Relaxed structures from a DFT study of these cases:
- an O vacancy with added N near the interface of amorphous Al2O3 on amorphous In3GaZn2O8
- an O vacancy near the interface of amorphous Al2O3 on amorphous In3GaZn2O8

They can include metastable forms and reference structures, such as a clean host or a free molecule. Learned potentials proposed many of the starting structures, and made any amorphous part.

A periodic cell (Al52Ga10In30NO157Zn20, charge -1), relaxed in r2SCAN:
270
Lattice="11 0 0 0 11 0 0 0 26.1985" pbc="T T T"
O 7.54 9.476 0.242
O 0.334 10.065 0.196
In 8.214 3.517 0.434
O 5.519 7.163 0.597
In 2.551 3.732 0.665
Zn 6.945 0.243 0.819
Zn 3.61 0.335 0.785
O 9.22 5.183 0.997
Ga 5.723 5.277 1.041
O 5.971 3.18 1.148
In 3.446 7.447 1.099
O 1.298 7.724 1.146
In 9.392 9.096 1.097
O 3.851 5.208 1.415
In 0.089 6.01 1.445
O 9.156 2.243 1.738
Zn 0.026 2.389 1.653
O 3.266 9.662 1.725
O 3.291 2.029 1.919
Zn 1.332 9.728 1.956
O 1.025 3.957 2.274
O 5.831 0.112 2.405
O 9.468 7.468 2.401
O 0.855 0.762 2.565
O 8.861 10.515 2.574
O 6.526 5.633 2.728
Zn 8.46 5.713 2.729
In 5.34 2.117 2.813
O 3.929 7.251 3.147
Zn 4.171 5.19 3.427
Ga 2.328 1.517 3.473
Ga 10.311 0.062 3.57
Zn 8.868 2.722 3.583
O 0.582 6.494 3.623
O 0.248 9.416 3.627
In 4.288 9.438 3.56
O 7.159 1.933 3.947
O 9.451 4.516 4.018
Ga 10.204 7.718 4.13
O 6.182 8.897 4.109
O 4.739 3.522 4.221
In 7.264 10.689 4.158
O 3.529 0.34 4.264
In 0.652 4.416 4.333
Zn 2.328 7.099 4.301
O 10.11 1.527 4.608
In 6.445 6.902 4.592
O 2.673 5.265 4.804
O 1.787 2.558 4.893
O 8.562 7.185 5.006
O 2.977 8.692 5.211
Zn 1.212 9.47 5.353
O 8.904 10.207 5.543
O 6.835 5.064 5.642
In 6.348 2.876 5.67
O 10.882 8.097 5.907
O 6.277 0.373 5.958
Zn 4.278 0.466 6.05
In 8.958 4.906 6.115
In 3.169 3.878 6.18
O 0.148 4.811 6.333
O 5.148 6.962 6.278
In 9.163 1.107 6.488
Zn 1.225 1.544 6.53
O 4.508 2.336 6.605
N 8.165 2.971 6.757
In 8.902 8.431 6.839
O 1.371 10.608 6.842
Zn 0.39 6.555 7.07
In 3.873 8.258 7.148
Zn 5.881 5.499 7.302
O 9.385 6.435 7.643
O 10.725 1.668 7.683
O 2.118 2.861 7.723
O 4.282 10.294 7.654
O 1.798 7.746 7.889
O 7.163 8.702 7.969
In 6.42 10.735 7.996
O 4.195 4.705 8.058
Ga 0.964 9.476 8.204
O 8.345 0.447 8.371
In 3.997 2.543 8.692
In 7.76 2.796 8.818
O 10.211 9.151 8.778
O 5.929 1.684 8.928
O 6.817 4.894 8.945
In 0.383 3.013 9.081
Zn 8.662 5.606 9.238
O 4.361 8.018 9.269
O 9.48 3.872 9.705
Zn 2.297 7.495 9.829
O 1.808 9.675 9.85
In 6.569 8.143 9.899
In 3.945 10.128 9.878
O 3.225 1.107 10.02
In 4.845 5.214 10.039
In 9.296 0.086 10.13
O 6.062 10.177 10.213
Ga 10.178 8.057 10.333
O 1.828 3.729 10.395
O 8.525 7.203 10.415
O 10.823 1.404 10.502
O 0.551 6.915 10.646
Zn 1.461 0.447 10.676
O 4.637 3.261 10.716
O 7.961 1.701 10.835
Zn 5.975 1.671 10.92
O 3.216 6.291 11.073
O 6.028 6.498 11.182
Ga 3.002 2.727 11.544
O 9.873 9.525 11.511
In 9.291 2.938 11.806
In 1.441 5.293 11.85
O 3.73 9.537 12.009
Zn 7.89 6.365 12.136
O 2.109 1.274 12.341
In 4.491 7.484 12.296
O 10.849 4.026 12.458
O 7.993 4.514 12.617
O 5.322 1.235 12.678
O 6.244 8.578 12.697
Zn 5.543 10.354 12.741
O 2.894 4.045 12.85
O 10.013 1.411 13.323
Ga 9.923 8.958 13.284
O 8.706 7.558 13.496
Ga 0.834 1.44 13.609
In 2.457 9.481 13.641
O 0.625 8.38 13.736
O 3.395 7.541 14.005
O 0.937 5.65 14.061
Ga 5.889 2.037 14.206
O 5.677 3.888 14.239
Al 10.966 4.218 14.183
Al 7.523 4.197 14.283
Zn 3.843 4.479 14.354
O 7.691 2.406 14.505
In 7.141 8.53 14.574
O 1.302 10.946 14.587
O 6.357 10.48 14.667
O 0.934 2.87 14.757
O 9.399 9.911 14.814
Al 0.757 7.095 14.954
O 9.465 4.47 15.101
In 9.145 1.071 15.219
O 7.282 5.687 15.357
O 3.068 9.398 15.725
Al 3.638 7.646 15.844
O 5.234 1.574 15.935
O 4.04 5.77 15.886
O 10.21 7.252 15.864
O 5.617 7.684 15.931
Al 8.965 5.977 15.966
O 1.922 6.91 16.237
Al 6.144 0.07 16.289
O 2.999 3.531 16.297
Al 9.762 8.957 16.303
Al 1.816 10.528 16.272
Al 5.76 5.855 16.378
Al 1.228 2.645 16.517
O 8.077 8.454 16.624
O 10.39 2.056 16.714
Al 2.369 5.205 16.684
O 7.829 0.39 16.8
O 2.061 1.144 16.887
O 0.276 9.728 16.942
Al 4.529 2.873 16.958
O 0.639 4.33 17.037
O 5.719 4.189 17.222
Al 9.767 3.603 17.355
O 5.489 9.854 17.389
Al 6.524 8.28 17.481
O 8.877 5.188 17.557
O 8.027 2.9 17.808
O 3.853 7.76 17.865
O 6.599 6.419 17.96
Al 7.248 4.469 18.11
O 2.578 10.266 18.229
Al 7.903 1.247 18.34
Al 4.076 9.416 18.339
O 2.535 5.319 18.444
O 4.194 2.048 18.462
Al 2.53 1.148 18.718
Al 0.819 9.641 18.68
O 1.42 2.596 18.801
Al 2.689 6.981 18.94
Al 1.082 4.396 19.067
O 6.453 0.633 19.163
O 10.183 3.518 19.165
O 1.307 8.02 19.163
O 6.8 8.569 19.24
O 10.132 9.122 19.283
O 9.306 0.913 19.372
O 0.019 5.784 19.439
Al 10.866 1.88 19.524
O 0.767 0.234 19.559
Al 7.183 6.837 19.687
O 7.471 4.765 19.867
Al 9.41 5.063 19.933
Al 10.637 7.465 19.908
Al 5.058 1.578 19.974
O 8.895 6.836 20.031
O 4.504 9.393 20.135
Al 6.351 10.026 20.281
Al 9.452 10.384 20.269
O 3.322 0.919 20.411
O 3.397 6.812 20.548
O 1.8 4.343 20.901
O 5.898 6.423 20.863
O 5.894 2.864 20.972
O 7.94 10.241 21.067
O 0.408 1.934 21.271
Al 6.108 4.667 21.315
Al 4.792 7.798 21.295
O 5.539 0.397 21.381
Al 0.925 0.222 21.469
O 2.045 9.849 21.541
Al 3.762 10.514 21.481
O 9.811 4.66 21.619
Al 2.909 5.525 21.64
O 0.116 7.457 21.623
O 10.381 10.437 21.746
O 6.134 8.813 21.963
Al 1.334 3.127 22.092
O 4.328 4.598 22.196
Al 6.484 1.7 22.313
Al 1.665 8.182 22.39
Al 0.073 5.781 22.52
O 3.589 8.297 22.583
O 8.145 2.314 22.693
Al 7.514 9.602 22.655
O 7.15 4.879 22.824
O 1.85 6.326 22.804
O 2.728 2.442 23.005
Al 8.794 4.13 22.976
O 0.595 4.067 23.344
O 3.946 10.936 23.292
O 0.993 0.444 23.434
Al 10.407 10.016 23.439
Al 4.11 3.428 23.515
O 8.933 8.919 23.47
O 6.978 0.1 23.555
O 5.554 2.414 23.684
O 9.76 5.905 23.751
Al 2.624 0.889 23.888
O 0.704 8.825 23.857
O 4.949 6.432 24.063
Al 6.5 5.768 24.235
Al 4.094 7.905 24.212
Al 8.542 1.555 24.273
Al 5.373 10.803 24.349
Al 9.188 7.394 24.417
O 9.804 0.341 24.57
O 9.31 3.372 24.604
O 7.495 7.124 24.839
O 5.337 9.099 24.813
Al 0.04 3.849 24.985
O 3.969 3.392 25.298
O 2.764 8.039 25.339
Al 0.509 0.608 25.372
O 2.329 0.635 25.565
Al 5.65 2.586 25.592
O 6.548 4.606 25.57
Al 0.97 8.407 25.623
O 7.434 1.79 25.651
O 5.156 0.768 25.82
O 10.211 7.783 25.787
Al 6.5 8.223 25.833
O 0.416 2.327 25.875
O 0.995 4.952 25.977

A periodic cell (Al52Ga10In30NO157Zn20, charge +1), relaxed in r2SCAN:
270
Lattice="11 0 0 0 11 0 0 0 26.1985" pbc="T T T"
O 7.588 9.452 0.23
O 0.359 10.057 0.219
In 8.3 3.493 0.448
In 2.605 3.776 0.614
Zn 6.951 0.197 0.744
Zn 3.603 0.343 0.74
O 5.615 7.167 0.668
O 6.052 3.205 1.128
O 9.225 5.18 1.11
Ga 5.793 5.281 1.051
In 3.527 7.466 1.129
In 9.431 9.099 1.084
O 1.357 7.721 1.172
O 3.914 5.229 1.433
In 0.108 6.032 1.379
Zn 0.106 2.465 1.615
O 3.3 9.687 1.723
O 9.25 2.28 1.838
O 3.33 2.037 1.861
Zn 1.376 9.701 1.961
O 1.105 4.033 2.23
O 5.897 0.036 2.398
O 0.918 0.837 2.541
O 9.43 7.509 2.461
O 8.898 10.521 2.571
In 5.437 2.037 2.678
O 6.538 5.588 2.822
Zn 8.495 5.712 2.838
O 4.039 7.327 3.197
Ga 10.404 0.115 3.424
Zn 4.175 5.007 3.402
Ga 2.407 1.619 3.455
O 0.628 6.552 3.623
O 0.289 9.453 3.642
In 4.256 9.504 3.585
Zn 8.966 2.674 3.703
O 7.237 1.9 3.967
O 4.714 3.305 4.071
O 9.569 4.475 4.112
Ga 10.23 7.75 4.112
In 7.276 10.694 4.13
O 3.482 0.363 4.302
In 0.746 4.515 4.271
Zn 2.417 7.097 4.302
O 6.089 8.992 4.346
In 6.294 6.931 4.503
O 10.138 1.34 4.741
O 1.716 2.633 4.839
O 2.827 5.262 4.77
O 8.429 6.951 5.021
O 2.887 8.741 5.268
Zn 1.128 9.502 5.447
In 6.112 2.72 5.58
O 8.686 9.975 5.581
O 6.821 4.638 5.866
O 10.764 8.071 5.89
O 6.249 0.572 6.013
Zn 4.172 0.55 6.091
In 8.924 4.932 6.085
O 5.146 6.835 6.253
Zn 0.925 1.701 6.359
O 0.664 4.866 6.402
In 2.747 4.061 6.464
In 9.273 0.69 6.55
O 4.247 2.46 6.595
N 8.864 2.927 6.945
In 8.784 8.253 6.854
O 0.629 10.765 6.859
Zn 0.429 6.611 7.078
In 3.913 8.239 7.109
Zn 5.751 5.354 7.323
O 10.264 2.454 7.374
O 9.426 6.312 7.643
O 4.237 10.298 7.599
O 1.89 2.598 7.824
O 1.768 7.867 7.846
O 7.072 8.683 7.953
In 6.399 10.744 7.987
O 4.011 4.712 8.143
Ga 0.819 9.518 8.24
O 8.375 0.45 8.4
In 3.921 2.5 8.691
O 5.939 1.73 8.837
In 7.777 2.781 8.832
O 10.1 9.052 8.768
O 6.762 4.809 8.938
In 0.3 3.074 9.195
O 4.351 8.011 9.214
Zn 8.591 5.566 9.262
O 9.408 3.866 9.841
Zn 2.23 7.522 9.8
O 1.772 9.666 9.817
In 6.522 8.144 9.905
In 3.929 10.066 9.862
O 3.311 1.039 10.027
O 10.869 1.204 10.081
In 4.761 5.195 10.09
O 6.065 10.208 10.151
In 9.188 0.063 10.272
Ga 10.113 8.02 10.34
O 1.834 3.765 10.399
O 8.455 7.178 10.392
Zn 1.512 0.458 10.631
O 0.496 6.885 10.603
O 4.602 3.227 10.698
Zn 5.899 1.606 10.871
O 7.915 1.683 10.861
O 3.159 6.343 11.053
O 5.971 6.494 11.162
O 9.821 9.489 11.521
Ga 2.99 2.781 11.592
In 9.112 2.997 11.939
In 1.397 5.325 11.863
O 3.707 9.528 11.993
Zn 7.819 6.425 12.155
O 2.041 1.334 12.279
In 4.461 7.475 12.314
O 10.822 3.965 12.433
O 7.885 4.577 12.623
O 5.288 1.233 12.665
O 6.227 8.579 12.669
O 2.909 4.125 12.848
Zn 5.489 10.35 12.798
O 9.978 1.358 13.232
Ga 9.902 8.963 13.311
O 8.676 7.573 13.5
Ga 0.792 1.444 13.583
In 2.435 9.469 13.639
O 0.606 8.38 13.715
O 0.873 5.673 14.006
O 3.37 7.532 14.01
Ga 5.878 2.044 14.185
Al 10.934 4.226 14.159
O 5.655 3.887 14.264
Al 7.484 4.232 14.306
O 7.702 2.418 14.396
Zn 3.825 4.483 14.4
In 7.109 8.521 14.585
O 1.301 10.965 14.556
O 0.907 2.876 14.723
O 6.334 10.474 14.662
O 9.397 9.931 14.822
Al 0.733 7.099 14.944
O 9.414 4.5 15.028
In 9.125 1.078 15.195
O 7.254 5.718 15.364
O 3.051 9.403 15.705
O 5.24 1.586 15.917
O 4.031 5.787 15.911
O 10.19 7.266 15.851
Al 3.62 7.652 15.858
O 5.601 7.702 15.939
Al 8.951 5.984 15.954
O 1.9 6.901 16.217
Al 6.129 0.076 16.287
O 2.996 3.54 16.267
Al 9.752 8.971 16.317
Al 1.809 10.542 16.257
Al 5.746 5.876 16.406
Al 1.213 2.651 16.486
O 8.063 8.478 16.62
O 10.37 2.071 16.669
Al 2.354 5.209 16.692
O 7.815 0.412 16.777
O 2.05 1.158 16.868
Al 4.532 2.885 16.945
O 0.278 9.736 16.928
O 0.631 4.328 17.015
O 5.721 4.2 17.224
Al 9.765 3.595 17.383
O 5.483 9.865 17.394
O 8.877 5.181 17.532
Al 6.523 8.297 17.492
O 8.027 2.901 17.812
O 3.838 7.774 17.86
O 6.601 6.435 17.969
Al 7.252 4.473 18.113
O 2.582 10.28 18.213
Al 7.907 1.245 18.334
O 4.199 2.052 18.444
O 2.533 5.321 18.443
Al 4.076 9.425 18.351
Al 2.537 1.155 18.702
Al 0.825 9.64 18.666
O 1.418 2.595 18.796
Al 2.695 6.981 18.948
Al 1.096 4.392 19.084
O 6.461 0.635 19.163
O 10.187 3.514 19.176
O 1.317 8.024 19.163
O 6.814 8.583 19.247
O 10.137 9.116 19.264
O 9.318 0.907 19.357
O 0.03 5.778 19.448
Al 10.875 1.874 19.534
O 0.775 0.227 19.555
Al 7.2 6.85 19.691
O 7.486 4.774 19.866
Al 10.652 7.466 19.91
Al 5.068 1.588 19.961
Al 9.42 5.066 19.951
O 8.911 6.84 20.037
O 4.52 9.399 20.143
Al 6.37 10.037 20.289
Al 9.467 10.378 20.258
O 3.339 0.923 20.398
O 3.417 6.815 20.546
O 1.837 4.333 20.892
O 5.921 6.436 20.875
O 5.906 2.875 20.961
O 7.961 10.247 21.074
O 0.431 1.923 21.271
Al 6.132 4.679 21.311
Al 4.812 7.808 21.296
O 5.558 0.411 21.386
Al 0.943 0.207 21.451
Al 3.786 10.529 21.475
O 9.823 4.662 21.63
Al 2.934 5.525 21.637
O 0.14 7.456 21.626
O 2.078 9.847 21.552
O 10.403 10.417 21.734
O 6.15 8.828 21.981
Al 1.374 3.112 22.076
O 4.358 4.613 22.208
Al 6.507 1.718 22.287
Al 1.694 8.169 22.392
Al 0.101 5.773 22.518
O 3.612 8.269 22.599
O 8.172 2.301 22.688
Al 7.553 9.592 22.659
O 7.176 4.869 22.822
O 1.873 6.316 22.804
O 2.764 2.429 23.002
Al 8.811 4.101 22.975
O 0.629 4.051 23.318
O 3.974 10.926 23.294
O 1 0.428 23.427
Al 10.449 10.009 23.43
Al 4.144 3.422 23.503
O 8.975 8.909 23.481
O 7.031 0.097 23.579
O 5.597 2.414 23.681
O 9.822 5.893 23.78
Al 2.635 0.868 23.865
O 0.738 8.811 23.875
O 4.996 6.434 24.142
Al 6.549 5.76 24.236
Al 4.128 7.903 24.224
Al 8.535 1.494 24.255
Al 5.405 10.8 24.341
Al 9.245 7.386 24.423
O 9.826 0.317 24.579
O 9.329 3.369 24.611
O 7.55 7.113 24.839
O 5.368 9.1 24.835
Al 0.064 3.845 24.945
O 4.029 3.413 25.29
Al 0.52 0.605 25.365
O 2.815 8.04 25.373
O 2.336 0.623 25.542
Al 5.715 2.613 25.57
O 6.621 4.606 25.576
Al 1.024 8.401 25.633
O 7.487 1.777 25.676
O 5.198 0.777 25.823
O 10.264 7.739 25.828
Al 6.544 8.201 25.82
O 0.436 2.331 25.858
O 1.014 4.956 25.938

A periodic cell (Al52Ga10In30NO157Zn20, charge +1), relaxed in r2SCAN:
270
Lattice="11 0 0 0 11 0 0 0 26.1985" pbc="T T T"
O 7.595 9.451 0.23
O 0.365 10.061 0.213
In 8.299 3.51 0.419
In 2.601 3.756 0.616
Zn 6.966 0.216 0.691
Zn 3.609 0.327 0.736
O 5.609 7.166 0.667
O 6.045 3.199 1.123
O 9.23 5.194 1.083
Ga 5.784 5.276 1.053
In 3.517 7.453 1.118
In 9.445 9.104 1.071
O 1.35 7.724 1.165
O 3.905 5.219 1.421
In 0.114 6.028 1.373
Zn 0.108 2.419 1.62
O 3.299 9.679 1.734
O 9.24 2.285 1.796
O 3.32 2.015 1.868
Zn 1.369 9.712 1.962
O 1.095 4.005 2.225
O 5.923 0.037 2.346
O 9.421 7.523 2.456
O 0.915 0.818 2.595
O 8.94 10.536 2.551
In 5.42 2.025 2.67
O 6.545 5.594 2.816
Zn 8.496 5.723 2.804
O 4.003 7.283 3.188
Zn 4.153 5.049 3.406
Ga 10.405 0.092 3.508
Ga 2.418 1.607 3.483
Zn 8.939 2.692 3.64
O 0.606 6.532 3.612
O 0.299 9.434 3.649
In 4.235 9.456 3.597
O 7.228 1.883 3.965
O 4.705 3.333 4.043
In 7.29 10.633 4.009
O 9.541 4.476 4.091
Ga 10.218 7.743 4.117
O 3.59 0.388 4.286
In 0.722 4.486 4.257
Zn 2.382 7.076 4.303
O 6.088 8.968 4.326
In 6.34 6.899 4.536
O 10.106 1.377 4.767
O 2.791 5.242 4.788
O 1.693 2.602 4.864
O 8.465 6.979 5.027
O 2.907 8.714 5.252
Zn 1.147 9.489 5.447
O 8.734 10.004 5.491
In 6.085 2.772 5.552
O 6.837 4.682 5.837
O 10.783 8.073 5.892
Zn 4.159 0.545 6.115
O 6.457 0.662 6.109
In 8.964 4.967 6.085
O 5.152 6.831 6.251
In 8.798 0.886 6.379
Zn 0.767 1.658 6.365
O 0.571 4.859 6.376
In 2.695 4.011 6.454
O 4.253 2.438 6.59
In 8.828 8.331 6.86
O 0.904 10.741 6.869
N 8.846 2.987 6.994
Zn 0.427 6.609 7.088
In 3.911 8.223 7.105
Zn 5.745 5.346 7.319
O 10.201 2.438 7.411
O 4.287 10.281 7.568
O 9.423 6.352 7.653
O 1.854 2.593 7.811
O 1.782 7.843 7.854
O 7.102 8.703 7.954
O 3.996 4.692 8.124
In 6.383 10.749 8.066
Ga 0.861 9.527 8.239
O 8.361 0.472 8.386
In 3.891 2.496 8.694
O 10.126 9.084 8.765
O 5.914 1.743 8.886
In 7.752 2.8 8.881
O 6.748 4.823 8.937
In 0.278 3.082 9.189
O 4.369 7.996 9.2
Zn 8.592 5.581 9.257
Zn 2.206 7.515 9.808
O 1.775 9.638 9.847
O 9.392 3.885 9.86
In 6.526 8.118 9.89
In 3.925 10.036 9.881
O 3.305 1.002 9.99
O 10.875 1.234 10.13
In 4.73 5.205 10.074
In 9.208 0.07 10.226
O 6.055 10.174 10.184
Ga 10.105 8.039 10.335
O 1.808 3.791 10.399
O 8.452 7.186 10.396
Zn 1.521 0.463 10.625
O 0.47 6.884 10.603
O 4.561 3.238 10.706
Zn 5.88 1.635 10.899
O 7.914 1.68 10.87
O 3.144 6.354 11.054
O 5.962 6.479 11.16
O 9.817 9.503 11.515
Ga 2.954 2.831 11.608
In 1.366 5.348 11.873
In 9.117 2.986 11.953
O 3.721 9.519 12.005
Zn 7.818 6.427 12.162
O 2.052 1.355 12.275
In 4.465 7.46 12.325
O 10.82 3.959 12.453
O 7.899 4.581 12.643
O 5.295 1.222 12.677
O 6.23 8.555 12.688
Zn 5.51 10.337 12.79
O 2.893 4.167 12.86
O 9.988 1.36 13.249
Ga 9.904 8.972 13.304
O 8.687 7.575 13.502
Ga 0.803 1.451 13.584
In 2.441 9.463 13.64
O 0.607 8.386 13.719
O 0.849 5.683 14.012
O 3.367 7.525 14.015
Ga 5.884 2.035 14.193
Al 10.934 4.223 14.178
O 5.655 3.88 14.268
Al 7.482 4.228 14.318
O 7.706 2.417 14.403
Zn 3.829 4.485 14.408
In 7.12 8.521 14.591
O 1.317 10.969 14.55
O 0.918 2.878 14.732
O 6.343 10.476 14.663
O 9.399 9.931 14.824
Al 0.73 7.108 14.951
O 9.424 4.484 15.075
In 9.135 1.078 15.201
O 7.26 5.715 15.374
O 3.057 9.403 15.707
O 5.246 1.584 15.924
O 4.034 5.789 15.917
O 10.191 7.27 15.863
Al 3.623 7.653 15.861
O 5.605 7.702 15.942
Al 8.953 5.989 15.971
O 1.902 6.903 16.219
Al 6.136 0.074 16.289
O 3.002 3.543 16.27
Al 9.754 8.976 16.32
Al 1.816 10.545 16.252
Al 5.748 5.88 16.413
Al 1.221 2.652 16.497
O 8.066 8.479 16.625
O 10.379 2.069 16.678
Al 2.358 5.211 16.693
O 7.822 0.41 16.78
O 2.062 1.158 16.865
Al 4.536 2.887 16.947
O 0.283 9.741 16.924
O 0.636 4.335 17.011
O 5.723 4.203 17.229
Al 9.768 3.605 17.364
O 5.487 9.866 17.395
Al 6.524 8.299 17.494
O 8.88 5.193 17.554
O 8.03 2.908 17.802
O 3.84 7.775 17.86
O 6.601 6.439 17.974
Al 7.254 4.476 18.117
O 2.586 10.282 18.213
Al 7.91 1.253 18.331
Al 4.078 9.427 18.349
O 4.2 2.055 18.445
O 2.535 5.324 18.444
Al 2.54 1.157 18.699
Al 0.828 9.645 18.662
O 1.422 2.599 18.784
Al 2.694 6.985 18.946
Al 1.095 4.396 19.079
O 6.464 0.643 19.159
O 10.192 3.521 19.164
O 1.318 8.031 19.161
O 6.815 8.587 19.248
O 10.137 9.122 19.256
O 9.318 0.914 19.356
O 0.033 5.787 19.443
O 0.777 0.232 19.548
Al 10.876 1.88 19.522
Al 7.202 6.855 19.693
O 7.486 4.776 19.869
Al 9.422 5.072 19.936
Al 10.652 7.472 19.906
Al 5.068 1.593 19.959
O 8.912 6.846 20.036
O 4.521 9.404 20.141
Al 6.371 10.045 20.284
Al 9.468 10.384 20.253
O 3.337 0.929 20.398
O 3.417 6.821 20.544
O 1.836 4.337 20.887
O 5.922 6.442 20.876
O 5.905 2.882 20.957
O 7.962 10.25 21.07
O 0.432 1.928 21.262
Al 6.133 4.684 21.308
Al 4.812 7.813 21.293
Al 0.945 0.213 21.444
O 5.56 0.417 21.382
O 2.078 9.851 21.546
Al 3.786 10.533 21.469
O 9.829 4.665 21.617
Al 2.934 5.529 21.632
O 0.139 7.464 21.623
O 10.405 10.423 21.728
O 6.148 8.834 21.981
Al 1.373 3.115 22.07
O 4.357 4.619 22.204
Al 6.508 1.726 22.281
Al 1.695 8.174 22.385
Al 0.1 5.777 22.509
O 3.612 8.273 22.596
O 8.174 2.309 22.679
Al 7.554 9.595 22.654
O 7.178 4.874 22.821
O 1.871 6.319 22.799
O 2.764 2.433 22.996
Al 8.818 4.115 22.968
O 0.629 4.053 23.315
O 3.975 10.927 23.286
O 1.003 0.437 23.423
Al 10.447 10.008 23.421
Al 4.141 3.427 23.498
O 8.975 8.909 23.473
O 7.033 0.1 23.573
O 5.596 2.422 23.673
O 9.812 5.893 23.765
Al 2.64 0.873 23.86
O 0.741 8.819 23.869
O 4.992 6.435 24.141
Al 8.542 1.501 24.24
Al 6.546 5.764 24.233
Al 4.129 7.905 24.22
Al 5.405 10.799 24.329
Al 9.241 7.386 24.416
O 9.827 0.318 24.571
O 9.338 3.369 24.602
O 7.547 7.115 24.838
O 5.369 9.101 24.835
Al 0.073 3.838 24.944
O 4.023 3.409 25.285
Al 0.526 0.602 25.351
O 2.815 8.043 25.368
O 2.343 0.617 25.537
Al 5.709 2.614 25.561
O 6.616 4.608 25.573
Al 1.025 8.404 25.625
O 7.486 1.786 25.654
O 5.194 0.779 25.808
O 10.268 7.742 25.812
Al 6.543 8.202 25.825
O 0.446 2.324 25.858
O 1.02 4.951 25.937
